Relaxed structures from a DFT study of cyclo[CH2CHCHCHCHCH] adsorbed on Mo/N-terminated β-Mo2N(001)

They can include metastable forms and reference structures, such as a clean host or a free molecule. Learned potentials proposed many of the starting structures, and made any amorphous part.

A slab (C6H7Mo72N36), relaxed in rev-vdW-DF2 with the first 72 atoms held:
121
Lattice="12.0037 0 0 -3.0009 9.0027 0 0 0 27.5" pbc="T T F"
Mo 1.511 1.5 6
Mo 7.512 1.5 6
Mo -1.49 4.501 6
Mo 4.511 4.501 6
Mo 1.51 7.502 6
Mo 7.512 7.502 6
N 0.01 0 6.094
N 6.012 0 6.094
N 3.011 3.001 6.094
N 9.013 3.001 6.094
N 0.01 6.002 6.094
N 6.012 6.002 6.094
Mo 4.511 1.5 6.189
Mo 10.513 1.5 6.189
Mo 1.511 4.501 6.189
Mo 7.512 4.501 6.189
Mo -1.49 7.502 6.189
Mo 4.511 7.502 6.189
Mo 3.011 0 7.997
Mo 9.013 0 7.997
Mo 0.01 3.001 7.997
Mo 6.012 3.001 7.997
Mo 3.011 6.002 7.997
Mo 9.013 6.002 7.997
N 1.511 1.5 8.091
N 7.512 1.5 8.091
N -1.49 4.501 8.091
N 4.511 4.501 8.091
N 1.51 7.502 8.091
N 7.512 7.502 8.091
Mo 0.01 0 8.185
Mo 6.012 0 8.185
Mo 3.011 3.001 8.185
Mo 9.013 3.001 8.185
Mo 0.01 6.002 8.185
Mo 6.012 6.002 8.185
Mo 4.511 1.5 9.993
Mo 10.513 1.5 9.993
Mo 1.511 4.501 9.993
Mo 7.512 4.501 9.993
Mo -1.49 7.502 9.993
Mo 4.511 7.502 9.993
N 3.011 0 10.088
N 9.013 0 10.088
N 0.01 3.001 10.088
N 6.012 3.001 10.088
N 3.011 6.002 10.088
N 9.013 6.002 10.088
Mo 1.511 1.5 10.182
Mo 7.512 1.5 10.182
Mo -1.49 4.501 10.182
Mo 4.511 4.501 10.182
Mo 1.51 7.502 10.182
Mo 7.512 7.502 10.182
Mo 0.01 0 11.99
Mo 6.012 0 11.99
Mo 3.011 3.001 11.99
Mo 9.013 3.001 11.99
Mo 0.01 6.002 11.99
Mo 6.012 6.002 11.99
N 4.511 1.5 12.084
N 10.513 1.5 12.084
N 1.511 4.501 12.084
N 7.512 4.501 12.084
N -1.49 7.502 12.084
N 4.511 7.502 12.084
Mo 3.011 0 12.178
Mo 9.013 0 12.178
Mo 0.01 3.001 12.178
Mo 6.012 3.001 12.178
Mo 3.011 6.002 12.178
Mo 9.013 6.002 12.178
N 2.999 2.996 14.045
N 9.018 2.991 14.046
N -2.981 8.992 14.048
N 6.007 0.005 14.062
Mo -1.477 4.478 14.137
Mo 4.503 4.506 14.062
N 0.005 5.998 14.056
N 5.998 6.001 14.076
Mo 7.503 7.491 14.116
Mo 1.526 1.489 14.158
Mo 7.542 1.492 14.17
Mo 7.475 4.506 14.219
Mo -1.453 7.529 14.249
Mo 1.506 7.514 14.163
Mo 4.47 1.471 14.251
Mo 10.508 1.493 14.255
Mo 1.505 4.501 14.255
Mo 4.531 7.516 14.267
Mo 9.014 -0.001 15.992
Mo 0.03 0.059 16.041
Mo 0.02 2.989 15.99
Mo 2.958 2.981 16.044
Mo 6.04 3.053 15.968
Mo 2.987 5.998 15.958
Mo 0.01 8.99 15.982
Mo 6.011 0.012 16.052
Mo 8.964 3.092 16.069
N 4.44 4.504 16.142
Mo 8.97 5.935 16.093
Mo 0.069 6.038 16.051
Mo 6.085 5.971 16.227
N 7.577 7.567 16.199
N 7.529 1.496 16.309
N -1.379 4.497 16.26
N 1.532 1.484 16.36
N 1.528 7.538 16.359
C 6.742 4.353 17.843
C 8.209 4.527 17.835
H 6.357 3.301 18.029
H 8.811 3.614 18.151
C 8.787 5.796 18.279
C 5.889 5.367 18.414
H 4.839 5.133 18.606
C 6.409 6.644 18.625
H 9.779 5.724 18.739
H 8.203 7.846 18.683
C 7.873 6.82 18.933
H 5.73 7.424 18.982
H 7.967 6.75 20.038

A slab (C6H7Mo72N36), relaxed in rev-vdW-DF2 with the first 72 atoms held:
121
Lattice="12.0037 0 0 -3.0009 9.0027 0 0 0 27.5" pbc="T T F"
Mo 1.511 1.5 6
Mo 7.512 1.5 6
Mo -1.49 4.501 6
Mo 4.511 4.501 6
Mo 1.51 7.502 6
Mo 7.512 7.502 6
N 0.01 0 6.094
N 6.012 0 6.094
N 3.011 3.001 6.094
N 9.013 3.001 6.094
N 0.01 6.002 6.094
N 6.012 6.002 6.094
Mo 4.511 1.5 6.189
Mo 10.513 1.5 6.189
Mo 1.511 4.501 6.189
Mo 7.512 4.501 6.189
Mo -1.49 7.502 6.189
Mo 4.511 7.502 6.189
Mo 3.011 0 7.997
Mo 9.013 0 7.997
Mo 0.01 3.001 7.997
Mo 6.012 3.001 7.997
Mo 3.011 6.002 7.997
Mo 9.013 6.002 7.997
N 1.511 1.5 8.091
N 7.512 1.5 8.091
N -1.49 4.501 8.091
N 4.511 4.501 8.091
N 1.51 7.502 8.091
N 7.512 7.502 8.091
Mo 0.01 0 8.185
Mo 6.012 0 8.185
Mo 3.011 3.001 8.185
Mo 9.013 3.001 8.185
Mo 0.01 6.002 8.185
Mo 6.012 6.002 8.185
Mo 4.511 1.5 9.993
Mo 10.513 1.5 9.993
Mo 1.511 4.501 9.993
Mo 7.512 4.501 9.993
Mo -1.49 7.502 9.993
Mo 4.511 7.502 9.993
N 3.011 0 10.088
N 9.013 0 10.088
N 0.01 3.001 10.088
N 6.012 3.001 10.088
N 3.011 6.002 10.088
N 9.013 6.002 10.088
Mo 1.511 1.5 10.182
Mo 7.512 1.5 10.182
Mo -1.49 4.501 10.182
Mo 4.511 4.501 10.182
Mo 1.51 7.502 10.182
Mo 7.512 7.502 10.182
Mo 0.01 0 11.99
Mo 6.012 0 11.99
Mo 3.011 3.001 11.99
Mo 9.013 3.001 11.99
Mo 0.01 6.002 11.99
Mo 6.012 6.002 11.99
N 4.511 1.5 12.084
N 10.513 1.5 12.084
N 1.511 4.501 12.084
N 7.512 4.501 12.084
N -1.49 7.502 12.084
N 4.511 7.502 12.084
Mo 3.011 0 12.178
Mo 9.013 0 12.178
Mo 0.01 3.001 12.178
Mo 6.012 3.001 12.178
Mo 3.011 6.002 12.178
Mo 9.013 6.002 12.178
Mo 7.504 1.509 13.93
N 6.004 0.003 14.045
N 9.015 3.004 14.044
N 3.006 3.007 14.061
N 0.011 6.001 14.089
N 6.011 6.007 14.059
N -2.99 8.998 14.065
Mo 1.508 1.501 14.17
Mo 4.496 4.517 14.163
Mo 10.496 4.464 14.211
Mo 1.542 7.524 14.21
Mo 7.532 7.485 14.172
Mo 4.494 1.487 14.258
Mo 10.526 1.514 14.265
Mo 1.507 4.511 14.273
Mo 7.523 4.512 14.26
Mo -1.484 7.5 14.274
Mo 4.495 7.492 14.271
Mo 9.016 0.003 15.931
N 7.517 1.496 15.935
Mo 0.023 3.003 15.996
Mo 2.993 3.009 16.049
Mo 6.02 2.989 15.992
Mo 3.006 5.991 16.005
Mo 6.004 6.014 16.041
Mo 9.028 6.005 15.986
Mo -0.001 8.998 15.988
Mo 0.011 0.008 16.055
Mo 9.019 3.03 16.127
Mo 0.007 6.008 16.083
Mo 2.981 8.998 16.129
N 1.514 1.5 16.345
N 4.492 4.52 16.327
N 7.536 7.479 16.33
N -1.46 4.511 16.393
N 1.487 7.487 16.393
H 6.089 8.911 17.917
C 6.317 2.7 18.186
C 6.914 0.254 18.309
C 5.95 1.293 18.291
C 8.758 2.089 18.309
C 7.726 3.058 18.291
C 8.382 0.623 18.474
H 4.927 1.069 18.602
H 5.606 3.414 18.618
H 7.956 4.079 18.607
H 9.699 2.377 18.787
H 3.618 8.322 18.794
H 8.698 0.307 19.491

A slab (C6H7Mo72N36), relaxed in rev-vdW-DF2 with the first 72 atoms held:
121
Lattice="12.0037 0 0 -3.0009 9.0027 0 0 0 27.5" pbc="T T F"
Mo 1.511 1.5 6
Mo 7.512 1.5 6
Mo -1.49 4.501 6
Mo 4.511 4.501 6
Mo 1.51 7.502 6
Mo 7.512 7.502 6
N 0.01 0 6.094
N 6.012 0 6.094
N 3.011 3.001 6.094
N 9.013 3.001 6.094
N 0.01 6.002 6.094
N 6.012 6.002 6.094
Mo 4.511 1.5 6.189
Mo 10.513 1.5 6.189
Mo 1.511 4.501 6.189
Mo 7.512 4.501 6.189
Mo -1.49 7.502 6.189
Mo 4.511 7.502 6.189
Mo 3.011 0 7.997
Mo 9.013 0 7.997
Mo 0.01 3.001 7.997
Mo 6.012 3.001 7.997
Mo 3.011 6.002 7.997
Mo 9.013 6.002 7.997
N 1.511 1.5 8.091
N 7.512 1.5 8.091
N -1.49 4.501 8.091
N 4.511 4.501 8.091
N 1.51 7.502 8.091
N 7.512 7.502 8.091
Mo 0.01 0 8.185
Mo 6.012 0 8.185
Mo 3.011 3.001 8.185
Mo 9.013 3.001 8.185
Mo 0.01 6.002 8.185
Mo 6.012 6.002 8.185
Mo 4.511 1.5 9.993
Mo 10.513 1.5 9.993
Mo 1.511 4.501 9.993
Mo 7.512 4.501 9.993
Mo -1.49 7.502 9.993
Mo 4.511 7.502 9.993
N 3.011 0 10.088
N 9.013 0 10.088
N 0.01 3.001 10.088
N 6.012 3.001 10.088
N 3.011 6.002 10.088
N 9.013 6.002 10.088
Mo 1.511 1.5 10.182
Mo 7.512 1.5 10.182
Mo -1.49 4.501 10.182
Mo 4.511 4.501 10.182
Mo 1.51 7.502 10.182
Mo 7.512 7.502 10.182
Mo 0.01 0 11.99
Mo 6.012 0 11.99
Mo 3.011 3.001 11.99
Mo 9.013 3.001 11.99
Mo 0.01 6.002 11.99
Mo 6.012 6.002 11.99
N 4.511 1.5 12.084
N 10.513 1.5 12.084
N 1.511 4.501 12.084
N 7.512 4.501 12.084
N -1.49 7.502 12.084
N 4.511 7.502 12.084
Mo 3.011 0 12.178
Mo 9.013 0 12.178
Mo 0.01 3.001 12.178
Mo 6.012 3.001 12.178
Mo 3.011 6.002 12.178
Mo 9.013 6.002 12.178
N 9.021 2.991 14.038
N 6.011 6 14.022
N 6.013 0.003 14.058
N 3.013 3.004 14.06
Mo 10.504 4.487 14.12
N 0.014 6.006 14.051
Mo 7.49 7.481 14.147
N -2.985 8.996 14.059
Mo 1.515 1.492 14.163
Mo 4.475 1.475 14.248
Mo 7.524 1.51 14.15
Mo 4.543 4.517 14.16
Mo 1.506 7.517 14.158
Mo 10.486 1.495 14.281
Mo 1.517 4.502 14.253
Mo 7.511 4.503 14.259
Mo -1.477 7.509 14.263
Mo 4.535 7.506 14.279
Mo -0.001 0.047 16.049
Mo 3.012 0.008 15.976
Mo 0.035 3.005 15.974
Mo 6.026 3.038 16.022
Mo 0.077 6.009 16.041
Mo 2.995 6.01 15.97
Mo 9.024 6.019 16.038
Mo 2.991 8.983 16.047
Mo 6.012 8.984 15.991
Mo 2.973 2.965 16.054
Mo 8.961 3.081 16.112
N -1.406 4.495 16.215
Mo 6.114 5.861 16.193
N 7.515 1.463 16.259
N 4.411 4.512 16.269
N 7.513 7.514 16.257
N 1.506 1.475 16.36
N 1.502 7.526 16.358
C 6.608 4.235 17.978
H 5.736 3.553 18.17
C 7.917 3.618 18.264
C 8.883 5.877 18.316
C 9.024 4.439 18.433
C 6.357 5.636 18.365
H 7.938 2.58 18.609
H 9.983 3.995 18.718
H 9.752 6.426 18.704
H 7.456 7.45 18.802
H 5.415 5.81 18.9
C 7.563 6.362 18.939
H 7.607 6.186 20.035

A slab (C6H7Mo72N36), relaxed in rev-vdW-DF2 with the first 72 atoms held:
121
Lattice="12.0037 0 0 -3.0009 9.0027 0 0 0 27.5" pbc="T T F"
Mo 1.511 1.5 6
Mo 7.512 1.5 6
Mo -1.49 4.501 6
Mo 4.511 4.501 6
Mo 1.51 7.502 6
Mo 7.512 7.502 6
N 0.01 0 6.094
N 6.012 0 6.094
N 3.011 3.001 6.094
N 9.013 3.001 6.094
N 0.01 6.002 6.094
N 6.012 6.002 6.094
Mo 4.511 1.5 6.189
Mo 10.513 1.5 6.189
Mo 1.511 4.501 6.189
Mo 7.512 4.501 6.189
Mo -1.49 7.502 6.189
Mo 4.511 7.502 6.189
Mo 3.011 0 7.997
Mo 9.013 0 7.997
Mo 0.01 3.001 7.997
Mo 6.012 3.001 7.997
Mo 3.011 6.002 7.997
Mo 9.013 6.002 7.997
N 1.511 1.5 8.091
N 7.512 1.5 8.091
N -1.49 4.501 8.091
N 4.511 4.501 8.091
N 1.51 7.502 8.091
N 7.512 7.502 8.091
Mo 0.01 0 8.185
Mo 6.012 0 8.185
Mo 3.011 3.001 8.185
Mo 9.013 3.001 8.185
Mo 0.01 6.002 8.185
Mo 6.012 6.002 8.185
Mo 4.511 1.5 9.993
Mo 10.513 1.5 9.993
Mo 1.511 4.501 9.993
Mo 7.512 4.501 9.993
Mo -1.49 7.502 9.993
Mo 4.511 7.502 9.993
N 3.011 0 10.088
N 9.013 0 10.088
N 0.01 3.001 10.088
N 6.012 3.001 10.088
N 3.011 6.002 10.088
N 9.013 6.002 10.088
Mo 1.511 1.5 10.182
Mo 7.512 1.5 10.182
Mo -1.49 4.501 10.182
Mo 4.511 4.501 10.182
Mo 1.51 7.502 10.182
Mo 7.512 7.502 10.182
Mo 0.01 0 11.99
Mo 6.012 0 11.99
Mo 3.011 3.001 11.99
Mo 9.013 3.001 11.99
Mo 0.01 6.002 11.99
Mo 6.012 6.002 11.99
N 4.511 1.5 12.084
N 10.513 1.5 12.084
N 1.511 4.501 12.084
N 7.512 4.501 12.084
N -1.49 7.502 12.084
N 4.511 7.502 12.084
Mo 3.011 0 12.178
Mo 9.013 0 12.178
Mo 0.01 3.001 12.178
Mo 6.012 3.001 12.178
Mo 3.011 6.002 12.178
Mo 9.013 6.002 12.178
Mo 7.513 7.512 13.901
N 0.02 0.006 14.037
N 6.007 0.004 14.064
N 3.018 3.009 14.088
N 9.013 2.999 14.06
N 0.01 5.998 14.065
N 6.023 6.014 14.066
Mo 1.485 1.483 14.197
Mo 7.481 1.525 14.158
Mo -1.484 4.495 14.172
Mo 4.539 4.523 14.204
Mo 1.51 7.501 14.174
Mo 4.517 1.511 14.275
Mo 10.535 1.518 14.258
Mo 1.503 4.489 14.274
Mo 7.484 4.471 14.252
Mo -1.482 7.513 14.265
Mo 4.506 7.494 14.262
N 7.501 7.521 15.912
Mo 0.015 3.027 16
Mo 6.013 2.969 16.004
Mo 9.011 2.992 16.041
Mo 2.989 6.003 15.989
Mo 8.952 6.024 16.019
Mo 0.03 9.001 15.984
Mo 6.063 8.985 15.991
Mo 0.049 0.048 16.103
Mo 2.992 2.983 16.079
Mo 5.968 5.915 16.109
Mo 0.004 5.999 16.056
Mo 3.02 8.988 16.055
N 7.503 1.506 16.338
N -1.483 4.487 16.343
N 1.505 7.5 16.349
N 1.53 1.512 16.389
N 4.461 4.438 16.374
H 5.232 6.695 17.794
C 7.385 6.029 18.117
C 6.436 8.463 18.149
C 8.732 6.577 18.177
C 8.922 8.027 18.291
C 7.825 8.918 18.298
C 6.213 6.964 18.368
H 7.267 5.038 18.566
H 8.726 0.07 18.725
H 10.989 0.932 18.664
H 9.488 5.953 18.668
H -2.128 8.373 18.698
H 5.837 6.729 19.385

A slab (C6H7Mo72N36), relaxed in rev-vdW-DF2 with the first 72 atoms held:
121
Lattice="12.0037 0 0 -3.0009 9.0027 0 0 0 27.5" pbc="T T F"
Mo 1.511 1.5 6
Mo 7.512 1.5 6
Mo -1.49 4.501 6
Mo 4.511 4.501 6
Mo 1.51 7.502 6
Mo 7.512 7.502 6
N 0.01 0 6.094
N 6.012 0 6.094
N 3.011 3.001 6.094
N 9.013 3.001 6.094
N 0.01 6.002 6.094
N 6.012 6.002 6.094
Mo 4.511 1.5 6.189
Mo 10.513 1.5 6.189
Mo 1.511 4.501 6.189
Mo 7.512 4.501 6.189
Mo -1.49 7.502 6.189
Mo 4.511 7.502 6.189
Mo 3.011 0 7.997
Mo 9.013 0 7.997
Mo 0.01 3.001 7.997
Mo 6.012 3.001 7.997
Mo 3.011 6.002 7.997
Mo 9.013 6.002 7.997
N 1.511 1.5 8.091
N 7.512 1.5 8.091
N -1.49 4.501 8.091
N 4.511 4.501 8.091
N 1.51 7.502 8.091
N 7.512 7.502 8.091
Mo 0.01 0 8.185
Mo 6.012 0 8.185
Mo 3.011 3.001 8.185
Mo 9.013 3.001 8.185
Mo 0.01 6.002 8.185
Mo 6.012 6.002 8.185
Mo 4.511 1.5 9.993
Mo 10.513 1.5 9.993
Mo 1.511 4.501 9.993
Mo 7.512 4.501 9.993
Mo -1.49 7.502 9.993
Mo 4.511 7.502 9.993
N 3.011 0 10.088
N 9.013 0 10.088
N 0.01 3.001 10.088
N 6.012 3.001 10.088
N 3.011 6.002 10.088
N 9.013 6.002 10.088
Mo 1.511 1.5 10.182
Mo 7.512 1.5 10.182
Mo -1.49 4.501 10.182
Mo 4.511 4.501 10.182
Mo 1.51 7.502 10.182
Mo 7.512 7.502 10.182
Mo 0.01 0 11.99
Mo 6.012 0 11.99
Mo 3.011 3.001 11.99
Mo 9.013 3.001 11.99
Mo 0.01 6.002 11.99
Mo 6.012 6.002 11.99
N 4.511 1.5 12.084
N 10.513 1.5 12.084
N 1.511 4.501 12.084
N 7.512 4.501 12.084
N -1.49 7.502 12.084
N 4.511 7.502 12.084
Mo 3.011 0 12.178
Mo 9.013 0 12.178
Mo 0.01 3.001 12.178
Mo 6.012 3.001 12.178
Mo 3.011 6.002 12.178
Mo 9.013 6.002 12.178
N 6.021 5.992 14.038
N 3.011 9.001 14.022
N 0.014 0.004 14.05
Mo 7.49 1.479 14.147
N 3.012 3.003 14.058
N 9.019 2.994 14.059
N 0.013 6.005 14.06
Mo 7.503 7.489 14.119
Mo 1.505 1.515 14.157
Mo -1.486 4.492 14.163
Mo 1.473 4.476 14.248
Mo 4.524 4.511 14.15
Mo 1.542 7.518 14.159
Mo 4.535 1.503 14.279
Mo 10.527 1.507 14.263
Mo 7.485 4.495 14.281
Mo -1.484 7.503 14.253
Mo 4.509 7.504 14.259
Mo 0.077 0.007 16.041
Mo 2.994 0.009 15.97
Mo 9.024 0.015 16.037
Mo 0.01 3.009 15.975
Mo 2.99 2.981 16.047
Mo 6.012 2.981 15.991
Mo 9.001 3.047 16.049
Mo 3.025 6.038 16.022
Mo 9.037 6.005 15.973
Mo -0.028 5.966 16.054
Mo 5.959 6.08 16.112
N 7.596 7.495 16.213
Mo 3.113 8.861 16.193
N 7.513 1.512 16.258
N 4.513 4.462 16.259
N 1.409 7.514 16.269
N 1.501 1.525 16.358
N 10.509 4.476 16.36
C 3.601 7.234 17.979
H 2.725 6.559 18.173
C 4.907 6.609 18.262
C 5.887 8.864 18.312
C 6.019 7.425 18.429
C 3.359 8.638 18.366
H 4.923 5.571 18.606
H 9.762 0.403 18.701
H 6.975 6.976 18.716
H 7.469 1.443 18.802
C 7.571 0.353 18.937
H 2.419 8.818 18.903
H 7.615 0.177 20.034
